Relaxed point defects in Li2ZnSi2Te2Se4 (P1)

Each is one defect in a periodic cell, named by the atoms that it adds and removes. Nearby atoms may have rearranged, and its site needn't be the most stable one. Unless it was free, the lattice is the bulk crystal's, which may come from another functional.

Zn in place of one Te atom (Li10Se20Si10Te9Zn6, charge +2), loosely relaxed in r2SCAN:
55
Lattice="3.7414 -6.1121 6.7132 10.3527 6.0607 -0.0194 -0.2415 12.1483 6.6145" pbc="T T T"
Se 8.085 6.174 2.192
Te 4.665 3.858 2.253
Se 4.813 -0.112 2.402
Si 5.908 1.702 2.408
Se 1.053 1.938 2.425
Se 8.09 1.932 2.407
Si 9.215 7.879 2.997
Li 2.454 0.061 3.242
Li 2.078 3.99 3.415
Li 9.014 4.158 3.391
Li 5.924 6.112 3.49
Te 2.108 7.801 5.614
Te 8.987 7.776 5.599
Te 12.886 1.807 5.651
Se 9.358 -0.261 5.755
Se 2.394 -0.069 5.798
Se 8.988 11.814 5.788
Se 6.032 -2.217 5.899
Se 9.605 3.883 5.931
Se 2.196 3.98 5.941
Se 5.696 5.33 5.88
Se 5.667 9.751 5.894
Se 2.178 11.828 5.874
Se 9.13 16.075 5.894
Si 8.222 -2.107 6.386
Si 7.842 9.948 6.391
Si 0.979 9.99 6.426
Si 11.796 3.976 6.479
Zn 8.057 13.971 6.478
Si 4.351 3.581 6.564
Zn 4.726 7.522 6.6
Zn 11.434 8.014 6.612
Zn 5.034 -4.367 6.675
Zn 4.408 1.154 6.759
Zn 8.961 1.76 6.962
Se 5.029 0.065 8.853
Se 8.221 6.051 8.884
Te 8.146 9.952 8.946
Se 11.707 12.099 8.878
Te 11.872 3.969 9.028
Te 11.39 15.932 8.979
Se 11.488 7.948 9.081
Se 4.55 7.951 9.05
Te 4.631 3.909 9.152
Se 8.245 1.947 9.259
Si 9.295 7.794 9.635
Si 2.379 7.814 9.663
Si 6.014 1.902 9.761
Li 9.42 12.215 9.838
Li 13.097 6.215 10.04
Li 5.655 9.979 10.009
Li 9.248 4.129 10.109
Li 6.012 6.136 10.072
Li 12.404 10.068 10.142
Te 9.21 7.898 12.264

Zn in place of one Te atom (Li10Se20Si10Te9Zn6, charge -2), relaxed in r2SCAN:
55
Lattice="3.7414 -6.1121 6.7132 10.3527 6.0607 -0.0194 -0.2415 12.1483 6.6145" pbc="T T T"
Te 4.651 3.749 2.304
Se 8.188 6.036 2.288
Se 8.04 1.841 2.421
Se 1.075 1.939 2.47
Si 9.232 7.817 3.023
Si 5.851 1.626 3.222
Li 2.615 0.051 3.316
Li 5.86 6.033 3.346
Li 9.042 3.944 3.436
Li 2.121 4.093 3.423
Zn 6.029 2.096 5.551
Te 9.081 7.803 5.636
Te 2.097 7.88 5.626
Te 12.827 1.808 5.677
Se 5.613 5.75 5.845
Se 9.061 11.822 5.786
Se 2.021 11.869 5.823
Se 9.066 15.982 5.846
Se 6.094 -2.243 5.881
Se 9.478 -0.376 5.925
Se 2.417 -0.226 5.861
Se 9.452 3.73 5.933
Se 5.747 9.914 5.86
Se 2.283 3.94 5.958
Si 4.549 3.762 6.385
Si 11.613 3.969 6.417
Si 0.894 9.998 6.407
Si 7.926 9.976 6.406
Si 8.28 -2.172 6.491
Zn 4.64 7.821 6.609
Zn 11.635 7.899 6.593
Zn 7.971 13.89 6.626
Zn 4.991 -4.274 6.705
Zn 8.06 1.625 6.651
Se 4.592 12.057 8.83
Se 4.95 0.002 8.931
Se 8.25 6.038 8.925
Te 11.781 3.842 9.009
Te 4.728 3.858 9.029
Te 8.101 9.927 8.986
Se 11.604 12.119 8.967
Te 11.394 15.987 8.974
Se 11.495 7.943 9.096
Se 4.494 7.975 9.095
Se 8.206 1.856 9.202
Si 6 1.776 9.702
Si 2.314 7.833 9.703
Si 9.313 7.796 9.708
Li 9.193 4 10.049
Li 5.974 6.092 10.007
Li 13.044 6.106 9.986
Li 5.498 10.112 10.014
Li 9.318 12.238 10.04
Li 12.544 10.063 10.054
Te 9.182 7.789 12.304

Zn in place of one Te atom (Li10Se20Si10Te9Zn6, charge +1, atomic moments summing to 0.5 μB), loosely relaxed in r2SCAN:
55
Lattice="3.7414 -6.1121 6.7132 10.3527 6.0607 -0.0194 -0.2415 12.1483 6.6145" pbc="T T T"
Se 8.117 6.12 2.195
Si 5.902 1.668 2.31
Te 4.658 3.877 2.272
Se 8.137 1.932 2.379
Se 1.057 1.906 2.462
Si 9.211 7.839 3.015
Li 2.564 0.043 3.293
Li 2.045 4.071 3.325
Li 9.052 4.098 3.378
Li 5.92 6.11 3.439
Se 5.049 0.327 3.864
Te 2.103 7.744 5.529
Te 12.846 1.776 5.649
Te 8.974 7.778 5.62
Se 9.301 -0.333 5.719
Se 9.015 11.801 5.716
Se 5.669 5.439 5.848
Se 9.145 16.055 5.836
Se 6.062 -2.399 5.881
Se 2.252 -0.137 5.852
Se 9.515 3.799 5.927
Se 2.205 3.933 5.891
Se 5.654 9.839 5.92
Se 2.192 11.807 5.882
Zn 4.705 1.213 6.242
Si 8.22 -2.188 6.449
Si 0.984 9.956 6.36
Si 7.852 9.973 6.378
Si 4.393 3.617 6.487
Si 11.704 3.93 6.48
Zn 8.125 13.953 6.539
Zn 4.703 7.595 6.578
Zn 11.429 7.997 6.645
Zn 4.996 -4.437 6.719
Zn 8.899 1.665 6.919
Se 5.051 0.13 8.594
Se 8.204 6.075 8.931
Te 8.094 9.961 8.947
Se 11.674 12.109 8.864
Te 11.432 15.965 8.923
Te 11.839 3.91 9.033
Se 4.515 7.982 9.04
Te 4.653 3.944 9.058
Se 11.446 7.972 9.109
Se 8.234 1.95 9.22
Si 5.988 1.898 9.646
Si 2.346 7.819 9.657
Si 9.262 7.82 9.718
Li 9.378 12.216 9.833
Li 13.123 6.205 9.905
Li 5.545 10.075 9.997
Li 9.222 4.128 10.118
Li 5.977 6.166 10.078
Li 12.45 10.077 10.083
Te 9.257 7.831 12.361

Zn in place of one Te atom (Li10Se20Si10Te9Zn6, charge -1, atomic moments summing to 0.5 μB), relaxed in r2SCAN:
55
Lattice="3.7414 -6.1121 6.7132 10.3527 6.0607 -0.0194 -0.2415 12.1483 6.6145" pbc="T T T"
Te 4.688 3.744 2.338
Se 8.168 6.043 2.269
Se 8.119 1.832 2.386
Se 1.063 1.946 2.48
Si 9.221 7.811 3.022
Si 5.967 1.62 3.183
Li 2.608 0.059 3.319
Li 5.854 6.07 3.342
Li 9.066 3.966 3.381
Li 2.12 4.108 3.406
Zn 5.985 2.15 5.51
Te 9.077 7.806 5.631
Te 2.094 7.865 5.629
Te 12.784 1.754 5.672
Se 9.072 11.802 5.76
Se 2.034 11.869 5.842
Se 9.065 15.986 5.848
Se 6.069 -2.261 5.93
Se 2.342 -0.287 5.851
Se 9.366 -0.343 5.895
Se 2.37 3.847 5.935
Se 9.399 3.776 5.901
Se 5.643 5.765 5.863
Se 5.736 9.924 5.863
Si 11.58 3.902 6.429
Si 0.896 10 6.406
Si 7.92 9.972 6.4
Si 8.248 -2.198 6.517
Si 4.6 3.809 6.491
Zn 4.644 7.836 6.625
Zn 11.621 7.859 6.623
Zn 8.001 13.872 6.577
Zn 4.958 -4.307 6.728
Zn 8.204 1.689 6.688
Se 4.941 0.02 8.888
Se 8.246 6.042 8.922
Se 4.636 12.055 8.9
Se 11.615 12.113 8.918
Te 11.748 3.826 9.009
Te 8.094 9.925 8.982
Te 11.417 15.994 8.965
Te 4.705 3.902 9.086
Se 11.498 7.944 9.106
Se 4.493 7.97 9.103
Se 8.151 1.895 9.168
Si 5.948 1.788 9.718
Si 2.307 7.824 9.691
Si 9.31 7.799 9.695
Li 5.997 6.126 10.039
Li 13.035 6.09 9.959
Li 5.523 10.073 10.049
Li 9.351 12.2 9.996
Li 9.177 4.021 10.059
Li 12.502 10.074 10.064
Te 9.192 7.812 12.3

Zn in place of one Li atom (Li9Se20Si10Te10Zn6, charge +1), loosely relaxed in r2SCAN:
55
Lattice="3.7414 -6.1121 6.7132 10.3527 6.0607 -0.0194 -0.2415 12.1483 6.6145" pbc="T T T"
Se 8.303 6.11 2.217
Te 4.738 3.913 2.338
Se 8.069 1.932 2.463
Se 1.127 1.962 2.469
Si 5.894 1.719 3.053
Si 9.252 7.9 3.054
Zn 2.25 3.999 3.349
Li 6.032 6.201 3.34
Li 2.584 0.031 3.376
Li 9.102 4.055 3.414
Te 2.101 7.85 5.634
Te 9.075 7.843 5.642
Te 5.766 1.738 5.656
Te 12.775 1.738 5.668
Se 2.384 3.817 5.82
Se 5.709 5.752 5.848
Se 2.046 11.846 5.805
Se 9.043 11.841 5.829
Se 9.073 15.983 5.848
Se 2.377 -0.317 5.886
Se 9.394 -0.334 5.875
Se 9.405 3.819 5.917
Se 5.716 9.903 5.871
Se 6.041 -2.229 5.953
Si 8.231 -2.178 6.44
Si 4.601 3.884 6.41
Si 0.899 10.002 6.416
Si 7.891 10.001 6.434
Si 11.589 3.885 6.456
Zn 11.587 7.779 6.631
Zn 7.968 13.911 6.61
Zn 4.965 -4.328 6.655
Zn 8.318 1.74 6.656
Zn 4.636 7.837 6.662
Se 8.252 6.045 8.898
Se 4.575 12.149 8.858
Se 11.628 12.127 8.868
Se 4.94 -0.161 9.046
Te 4.655 3.715 8.988
Te 11.734 3.857 9.036
Te 8.064 9.943 9.001
Te 11.426 15.995 8.969
Se 8.166 1.865 9.131
Se 4.514 7.966 9.123
Se 11.476 7.99 9.089
Si 2.321 7.824 9.684
Si 9.283 7.813 9.682
Si 6.002 1.681 9.755
Li 5.966 6.039 9.975
Li 12.959 6.125 10.04
Li 5.487 10.121 10.038
Li 9.361 12.214 9.957
Li 9.142 4.028 10.08
Li 12.448 10.114 10.075
Te 9.169 7.812 12.301

Zn in place of one Si atom (Li10Se20Si9Te10Zn6, charge -2), relaxed in r2SCAN:
55
Lattice="3.7414 -6.1121 6.7132 10.3527 6.0607 -0.0194 -0.2415 12.1483 6.6145" pbc="T T T"
Se 8.19 6.057 2.234
Te 4.683 3.831 2.374
Se 1.06 1.916 2.466
Se 8.1 1.866 2.452
Si 9.222 7.817 3.034
Si 5.917 1.695 3.11
Li 2.6 0.071 3.367
Li 9.07 4.017 3.397
Li 2.054 4.061 3.419
Li 5.914 6.177 3.367
Te 5.772 1.718 5.618
Te 9.037 7.808 5.636
Te 12.794 1.759 5.67
Te 2.172 7.85 5.651
Se 2.189 3.876 5.838
Se 5.821 5.899 5.799
Se 2.044 11.85 5.837
Se 9.105 11.843 5.814
Se 6.087 -2.304 5.938
Se 9.405 -0.364 5.91
Se 2.31 -0.296 5.878
Se 9.395 3.763 5.899
Se 5.744 10.031 5.89
Se 9.094 15.968 5.855
Si 11.569 3.892 6.444
Zn 4.499 3.999 6.352
Si 0.935 9.96 6.4
Si 7.929 10.006 6.394
Si 8.263 -2.205 6.529
Zn 8.205 1.694 6.643
Zn 4.765 7.845 6.575
Zn 11.606 7.923 6.568
Zn 8 13.888 6.611
Zn 4.959 -4.348 6.722
Se 4.598 12.127 8.851
Se 4.939 -0.015 8.97
Te 11.748 3.83 9.026
Se 8.253 6.04 8.964
Te 8.089 9.917 8.981
Se 11.631 12.102 8.96
Te 11.427 15.992 8.971
Se 8.149 1.875 9.117
Te 4.761 3.848 9.055
Se 11.495 7.95 9.094
Se 4.513 7.997 9.101
Si 5.945 1.791 9.741
Si 2.334 7.826 9.688
Si 9.328 7.798 9.709
Li 5.953 6.068 10.017
Li 13.034 6.115 9.999
Li 12.611 10.046 10.041
Li 5.502 10.131 10.047
Li 9.352 12.176 10.01
Li 9.159 3.985 10.075
Te 9.21 7.807 12.326

Zn in place of one Si atom (Li10Se20Si9Te10Zn6, charge -1, atomic moments summing to 0.6 μB), relaxed in r2SCAN:
55
Lattice="3.7414 -6.1121 6.7132 10.3527 6.0607 -0.0194 -0.2415 12.1483 6.6145" pbc="T T T"
Se 8.231 6.052 2.213
Te 4.687 3.854 2.38
Se 1.08 1.937 2.48
Se 8.098 1.871 2.451
Si 9.236 7.824 3.024
Si 5.917 1.717 3.101
Li 5.966 6.185 3.312
Li 2.585 0.063 3.365
Li 9.076 4.012 3.398
Li 2.06 4.104 3.397
Te 5.776 1.683 5.628
Te 9.036 7.808 5.628
Te 12.793 1.745 5.664
Te 2.16 7.849 5.653
Se 5.749 5.91 5.776
Se 2.039 11.846 5.83
Se 9.101 11.835 5.818
Se 9.09 15.951 5.848
Se 6.079 -2.29 5.948
Se 9.412 -0.367 5.907
Se 2.314 -0.305 5.874
Se 2.224 3.815 5.852
Se 9.388 3.768 5.902
Se 5.74 10.034 5.889
Zn 4.537 3.941 6.379
Si 11.565 3.884 6.441
Si 0.924 9.963 6.408
Si 7.925 10.003 6.403
Si 8.259 -2.202 6.524
Zn 8.229 1.688 6.642
Zn 4.728 7.888 6.596
Zn 11.587 7.863 6.628
Zn 7.984 13.877 6.61
Zn 4.963 -4.342 6.729
Se 8.239 6.043 8.941
Se 4.589 12.14 8.868
Se 11.653 12.097 8.928
Se 4.929 0.007 8.956
Te 11.748 3.826 9.02
Te 8.087 9.931 8.989
Te 11.426 15.983 8.968
Se 8.16 1.88 9.122
Te 4.758 3.855 9.072
Se 11.481 7.943 9.118
Se 4.525 8.007 9.103
Si 5.964 1.786 9.743
Si 2.343 7.826 9.681
Si 9.301 7.805 9.707
Li 5.97 6.1 10.016
Li 13.022 6.104 10.003
Li 12.584 10.045 10.042
Li 9.368 12.184 10.003
Li 9.161 3.998 10.069
Li 5.505 10.143 10.057
Te 9.189 7.798 12.326

Si in place of one Se atom (Li10Se19Si11Te10Zn5, charge -2), relaxed in r2SCAN:
55
Lattice="3.7414 -6.1121 6.7132 10.3527 6.0607 -0.0194 -0.2415 12.1483 6.6145" pbc="T T T"
Se 8.127 6.135 2.228
Se 4.843 -0.038 2.331
Te 4.614 3.828 2.322
Se 8.082 1.917 2.425
Se 1.043 1.907 2.489
Si 5.917 1.748 3.021
Si 9.198 7.859 3.092
Li 5.86 6.121 3.307
Li 2.573 0.052 3.395
Li 2.002 4.073 3.425
Li 9.052 4.067 3.36
Te 5.745 1.761 5.645
Te 9.02 7.735 5.649
Te 2.089 7.858 5.611
Si 9.364 11.73 5.609
Te 12.759 1.739 5.685
Se 5.635 5.728 5.827
Se 6.015 -2.306 5.918
Se 2.318 -0.301 5.897
Se 9.286 -0.311 5.875
Se 9.382 3.801 5.882
Se 2.319 3.852 5.927
Se 5.714 9.844 5.896
Se 2.083 11.868 5.853
Se 9.1 16.018 5.92
Si 7.984 10.098 6.212
Si 8.215 -2.225 6.443
Si 4.511 3.872 6.442
Si 0.921 10.019 6.423
Si 11.556 3.884 6.511
Zn 8.303 13.635 6.496
Zn 4.619 7.827 6.634
Zn 11.511 7.825 6.632
Zn 4.921 -4.35 6.728
Zn 8.261 1.767 6.686
Se 5.067 0.004 8.848
Te 4.711 3.848 9.034
Se 8.267 6.047 8.977
Te 8.084 9.898 8.955
Se 11.608 12.079 8.968
Te 11.438 15.979 8.99
Te 11.812 3.948 9.111
Se 4.485 7.949 9.116
Se 11.472 7.987 9.086
Se 8.213 1.977 9.155
Si 6.024 1.772 9.72
Si 2.308 7.792 9.724
Li 13.118 6.208 9.812
Si 9.282 7.851 9.751
Li 6.011 6.119 10.036
Li 5.579 10.069 10.022
Li 9.267 12.149 9.955
Li 12.493 10.05 10.135
Li 9.237 4.093 10.163
Te 9.342 7.869 12.342

Si in place of one Se atom (Li10Se19Si11Te10Zn5, charge -1, atomic moments summing to 0.4 μB), loosely relaxed in r2SCAN:
55
Lattice="3.7414 -6.1121 6.7132 10.3527 6.0607 -0.0194 -0.2415 12.1483 6.6145" pbc="T T T"
Se 8.147 6.105 2.242
Se 4.859 -0.014 2.304
Te 4.617 3.847 2.344
Se 1.055 1.903 2.479
Se 8.087 1.953 2.473
Si 5.912 1.766 3.039
Si 9.217 7.833 3.08
Li 5.872 6.139 3.308
Li 2.596 0.064 3.388
Li 2.015 4.056 3.43
Li 9.084 4.082 3.388
Si 9.074 11.821 5.535
Te 2.065 7.842 5.615
Te 12.762 1.718 5.682
Te 5.758 1.762 5.656
Te 9.054 7.726 5.664
Se 5.648 5.72 5.83
Se 2.077 11.851 5.827
Se 6.022 -2.304 5.904
Se 2.358 -0.335 5.904
Se 9.306 -0.324 5.895
Se 2.342 3.799 5.919
Se 9.401 3.802 5.904
Se 5.716 9.83 5.901
Se 9.071 16.028 5.906
Si 7.946 10.011 6.349
Si 0.896 10.016 6.404
Si 8.204 -2.213 6.472
Si 4.527 3.869 6.453
Si 11.576 3.862 6.479
Zn 4.596 7.799 6.627
Zn 8.175 13.735 6.596
Zn 4.939 -4.361 6.718
Zn 8.279 1.758 6.708
Zn 11.56 7.785 6.655
Se 5.137 -0.02 8.827
Se 11.577 12.117 8.923
Te 4.713 3.836 9.033
Te 11.799 3.884 9.05
Se 8.268 6.067 8.957
Te 8.134 9.936 8.964
Te 11.44 16.005 8.97
Se 4.474 7.955 9.103
Se 11.505 7.966 9.116
Se 8.222 1.999 9.172
Si 6.034 1.768 9.727
Li 13.195 6.14 9.725
Si 2.291 7.818 9.705
Si 9.313 7.838 9.74
Li 5.997 6.119 10.02
Li 5.563 10.085 9.996
Li 9.297 12.22 9.997
Li 9.236 4.106 10.148
Li 12.482 10.09 10.109
Te 9.267 7.864 12.333

Si in place of one Te atom (Li10Se20Si11Te9Zn5, charge -2), loosely relaxed in r2SCAN:
55
Lattice="3.7414 -6.1121 6.7132 10.3527 6.0607 -0.0194 -0.2415 12.1483 6.6145" pbc="T T T"
Te 4.683 3.845 2.34
Se 8.195 6.066 2.262
Se 1.092 1.91 2.467
Se 8.057 1.895 2.501
Si 9.248 7.83 3.023
Si 5.862 1.738 3.296
Li 5.886 6.133 3.312
Li 2.684 0.082 3.384
Li 2.143 4.042 3.418
Li 9.058 4.01 3.428
Si 5.682 1.727 5.633
Te 9.157 7.833 5.639
Te 2.122 7.872 5.627
Te 12.791 1.776 5.674
Se 5.688 5.756 5.81
Se 5.766 9.873 5.85
Se 9.05 11.84 5.827
Se 2.012 11.851 5.785
Se 9.084 15.941 5.836
Se 6.06 -2.284 5.914
Se 2.474 -0.296 5.91
Se 9.325 -0.304 5.901
Se 9.394 3.773 5.909
Se 2.424 3.899 5.911
Si 4.695 3.716 6.275
Si 11.567 3.936 6.428
Si 0.909 9.986 6.411
Si 7.94 9.97 6.415
Si 8.239 -2.164 6.507
Zn 7.894 1.736 6.52
Zn 4.654 7.786 6.627
Zn 11.749 7.873 6.58
Zn 4.968 -4.323 6.709
Zn 7.953 13.892 6.695
Se 4.642 12.174 8.841
Te 4.769 3.809 8.932
Se 4.911 -0.06 9.034
Te 11.765 3.836 9.025
Se 8.274 6.044 8.952
Te 8.081 9.926 8.993
Se 11.611 12.127 8.958
Te 11.427 16.024 8.976
Se 8.15 1.865 9.076
Se 4.501 8.002 9.107
Se 11.506 7.97 9.09
Si 5.983 1.734 9.706
Si 2.314 7.845 9.705
Si 9.327 7.815 9.716
Li 9.173 3.964 10.039
Li 5.962 6.074 9.963
Li 12.996 6.114 10.026
Li 12.596 10.075 10.022
Li 5.471 10.178 10.036
Li 9.321 12.226 10.019
Te 9.187 7.821 12.319

Si in place of one Te atom (Li10Se20Si11Te9Zn5, charge -1, atomic moments summing to 0.4 μB), loosely relaxed in r2SCAN:
55
Lattice="3.7414 -6.1121 6.7132 10.3527 6.0607 -0.0194 -0.2415 12.1483 6.6145" pbc="T T T"
Se 4.838 0.015 2.34
Te 4.661 3.85 2.338
Se 8.201 6.054 2.257
Se 1.078 1.926 2.462
Se 8.059 1.891 2.477
Si 9.241 7.822 3.026
Si 5.878 1.762 3.228
Li 5.907 6.117 3.31
Li 2.579 0.059 3.368
Li 9.07 4.008 3.426
Li 2.098 4.075 3.376
Si 5.994 2.057 5.558
Te 9.102 7.817 5.642
Te 2.103 7.852 5.604
Te 12.793 1.75 5.665
Se 5.669 5.763 5.813
Se 2.025 11.838 5.798
Se 9.049 11.83 5.816
Se 9.074 15.952 5.834
Se 6.063 -2.271 5.926
Se 2.383 -0.313 5.881
Se 9.377 -0.338 5.907
Se 2.414 3.802 5.876
Se 9.423 3.762 5.921
Se 5.734 9.898 5.876
Si 4.642 3.787 6.35
Si 0.901 9.975 6.404
Si 7.918 9.974 6.417
Si 8.245 -2.189 6.497
Si 11.59 3.893 6.453
Zn 8.103 1.689 6.624
Zn 4.633 7.809 6.629
Zn 11.653 7.826 6.625
Zn 4.969 -4.333 6.705
Zn 7.962 13.891 6.655
Se 4.914 -0.019 8.923
Se 8.269 6.043 8.937
Se 11.602 12.111 8.924
Te 4.76 3.834 8.966
Te 11.756 3.829 9.036
Te 8.081 9.925 8.994
Te 11.415 15.994 8.967
Se 8.168 1.871 9.121
Se 4.494 7.987 9.104
Se 11.498 7.963 9.106
Si 5.978 1.739 9.693
Si 2.306 7.821 9.688
Si 9.314 7.808 9.718
Li 5.982 6.097 9.985
Li 13.017 6.111 10.01
Li 5.492 10.131 10.047
Li 12.561 10.082 10.032
Li 9.328 12.215 10.012
Li 9.17 3.995 10.066
Te 9.183 7.798 12.328

Si in place of one Li atom (Li9Se20Si11Te10Zn5, charge +3), loosely relaxed in r2SCAN:
55
Lattice="3.7414 -6.1121 6.7132 10.3527 6.0607 -0.0194 -0.2415 12.1483 6.6145" pbc="T T T"
Se 8.527 6.176 2.187
Se 8.017 2.021 2.441
Te 4.713 3.924 2.372
Se 1.205 2.079 2.503
Si 5.892 1.656 3.08
Si 9.252 8.015 3.129
Li 2.599 -0.002 3.42
Si 2.326 3.945 3.356
Li 6.2 6.273 3.369
Li 9.137 4.082 3.461
Te 5.793 1.679 5.666
Te 12.773 1.706 5.656
Se 2.416 3.774 5.688
Te 2.084 7.822 5.657
Te 9.003 7.847 5.673
Se 2.094 11.82 5.808
Se 9.019 11.86 5.846
Se 9.449 -0.365 5.912
Se 2.4 -0.329 5.922
Se 9.413 3.827 5.945
Se 5.745 5.757 5.873
Se 5.678 9.921 5.875
Se 9.058 16.008 5.854
Se 6.002 -2.162 5.955
Zn 4.997 -4.333 6.448
Si 8.201 -2.172 6.361
Si 4.706 3.859 6.37
Si 0.88 10.009 6.421
Si 11.603 3.859 6.459
Si 7.843 10.041 6.466
Zn 8.367 1.726 6.627
Zn 7.938 13.932 6.587
Zn 11.456 7.625 6.686
Zn 4.631 7.857 6.687
Se 11.64 12.143 8.8
Se 4.538 12.159 8.821
Te 4.554 3.529 8.936
Se 8.222 6.071 8.851
Te 11.698 3.895 9.044
Te 8.033 9.996 9.024
Te 11.427 15.992 8.97
Se 8.203 1.834 9.121
Se 4.534 7.936 9.139
Se 11.425 8.042 9.087
Se 5.013 -0.329 9.15
Si 2.333 7.823 9.661
Si 9.219 7.841 9.671
Si 6.084 1.653 9.809
Li 5.922 5.949 9.944
Li 9.375 12.279 9.924
Li 5.451 10.118 10.004
Li 9.086 4.063 10.088
Li 12.867 6.159 10.076
Li 12.345 10.175 10.114
Te 9.121 7.804 12.294

Si in place of one Li atom (Li9Se20Si11Te10Zn5, charge +2, atomic moments summing to 0.5 μB), loosely relaxed in r2SCAN:
55
Lattice="3.7414 -6.1121 6.7132 10.3527 6.0607 -0.0194 -0.2415 12.1483 6.6145" pbc="T T T"
Se 4.781 0.024 2.24
Se 8.399 6.12 2.199
Se 1.143 1.948 2.361
Te 4.592 3.915 2.373
Se 7.98 2.038 2.456
Si 5.848 1.703 3.122
Si 9.237 7.946 3.066
Si 2.143 3.908 3.313
Li 2.587 0 3.405
Li 6.121 6.218 3.371
Li 9.136 4.074 3.463
Se 2.421 3.818 5.622
Te 9.042 7.87 5.634
Te 12.753 1.718 5.659
Te 5.769 1.757 5.703
Te 2.137 7.743 5.736
Se 2.114 11.768 5.771
Se 9.017 11.891 5.83
Se 9.094 15.981 5.849
Se 5.975 -2.21 5.921
Se 2.389 -0.302 5.904
Se 9.389 -0.35 5.927
Se 9.413 3.823 5.948
Se 5.828 5.806 5.871
Se 5.69 9.946 5.9
Zn 4.988 -4.4 6.417
Si 8.165 -2.173 6.387
Si 4.683 3.965 6.44
Si 0.92 9.95 6.415
Si 7.868 10.052 6.44
Si 11.602 3.886 6.459
Zn 11.521 7.748 6.615
Zn 7.92 13.945 6.605
Zn 8.321 1.744 6.68
Zn 4.69 7.846 6.701
Se 8.255 6.074 8.872
Se 11.609 12.111 8.875
Te 4.654 3.544 9.005
Te 11.74 3.892 9.04
Te 8.052 9.99 9.001
Te 11.433 15.976 8.968
Se 5.027 -0.233 9.093
Se 11.456 8.046 9.051
Se 8.244 1.845 9.17
Se 4.532 7.917 9.162
Si 2.324 7.802 9.676
Si 9.258 7.851 9.666
Si 6.122 1.66 9.89
Li 5.933 5.918 9.927
Li 12.929 6.179 10.043
Li 5.46 10.117 9.986
Li 9.329 12.291 9.961
Li 9.127 4.066 10.102
Li 12.467 10.135 10.094
Te 9.125 7.822 12.292

Si in place of one Zn atom (Li10Se20Si11Te10Zn4, charge +2), relaxed in r2SCAN:
55
Lattice="3.7414 -6.1121 6.7132 10.3527 6.0607 -0.0194 -0.2415 12.1483 6.6145" pbc="T T T"
Se 8.142 6.083 2.17
Se 1.049 1.894 2.329
Te 4.661 3.859 2.364
Te 11.674 3.863 2.393
Se 8.093 1.944 2.475
Si 9.132 7.841 2.992
Si 5.917 1.754 3.074
Li 5.905 6.154 3.327
Li 2.662 0.041 3.355
Li 2.093 4.111 3.386
Li 9.058 4.087 3.391
Te 9.149 7.817 5.586
Te 2.145 7.966 5.613
Te 12.817 1.71 5.714
Te 5.749 1.768 5.676
Se 9.12 -0.41 5.799
Se 5.716 5.756 5.826
Se 2.39 -0.316 5.865
Se 9.489 3.654 5.854
Se 2.375 3.846 5.885
Se 5.773 9.919 5.853
Se 9.117 11.834 5.852
Se 1.95 11.98 5.887
Se 9.033 16.008 5.874
Se 5.971 -2.458 5.982
Si 4.556 3.922 6.442
Si 7.953 9.981 6.404
Si 8.268 -2.33 6.548
Si 11.607 3.929 6.51
Si 0.829 9.977 6.479
Zn 4.701 7.844 6.598
Zn 7.989 13.869 6.638
Si 4.872 -4.352 6.71
Zn 11.683 7.829 6.659
Zn 8.238 1.71 6.752
Se 4.941 -0.002 8.931
Se 8.288 6.04 8.861
Se 4.645 12.144 8.875
Te 4.731 3.879 9.022
Te 8.101 9.91 8.976
Se 11.623 12.124 8.952
Te 11.773 3.908 9.061
Se 4.537 7.997 9.081
Se 11.52 7.952 9.113
Se 8.171 1.915 9.173
Si 2.365 7.82 9.625
Si 5.969 1.77 9.704
Si 9.327 7.795 9.666
Li 6.044 6.148 9.945
Li 9.31 12.199 9.924
Li 5.519 10.114 9.997
Li 9.171 4.052 10.067
Li 13.074 6.169 10.067
Li 12.523 10.067 10.059
Te 9.2 7.726 12.298

Si in place of one Zn atom (Li10Se20Si11Te10Zn4, charge +1, atomic moments summing to 0.6 μB), loosely relaxed in r2SCAN:
55
Lattice="3.7414 -6.1121 6.7132 10.3527 6.0607 -0.0194 -0.2415 12.1483 6.6145" pbc="T T T"
Se 8.166 6.073 2.211
Se 1.037 1.954 2.324
Te 4.65 3.878 2.347
Se 8.062 1.919 2.466
Si 9.161 7.849 2.996
Si 5.882 1.758 3.058
Li 2.582 0.059 3.299
Li 2.08 4.091 3.39
Li 9.09 4.053 3.375
Li 5.92 6.137 3.357
Te 2.115 7.752 5.63
Te 9.13 7.826 5.61
Te 5.767 1.759 5.669
Te 12.897 1.765 5.721
Se 2.372 -0.303 5.838
Se 9.043 11.823 5.834
Se 1.889 11.855 5.843
Se 6.041 -2.069 5.945
Se 9.387 -0.318 5.864
Se 9.465 3.738 5.865
Se 2.402 3.823 5.897
Se 5.749 5.731 5.867
Se 5.727 9.877 5.862
Se 9.029 15.91 5.863
Si 0.852 9.865 6.416
Si 7.908 9.965 6.408
Si 8.279 -2.162 6.495
Si 4.583 3.897 6.469
Si 11.609 3.922 6.482
Si 5.053 -4.23 6.649
Zn 4.656 7.795 6.627
Zn 7.911 13.85 6.625
Zn 8.286 1.727 6.703
Zn 11.667 7.826 6.663
Se 4.906 -0.025 8.93
Se 8.275 6.041 8.895
Se 4.594 12.16 8.857
Te 4.752 3.843 9.046
Te 11.74 3.889 9.045
Te 8.091 9.922 8.977
Se 11.645 12.116 8.971
Te 11.439 15.972 8.966
Se 4.552 7.987 9.112
Se 11.5 7.958 9.119
Se 8.165 1.871 9.153
Si 5.973 1.714 9.735
Si 2.372 7.823 9.671
Si 9.307 7.806 9.687
Li 9.329 12.21 9.948
Li 6.033 6.115 10.002
Li 5.516 10.15 9.989
Li 9.149 4.019 10.07
Li 13.034 6.144 10.052
Li 12.538 10.058 10.072
Te 9.11 7.792 12.306
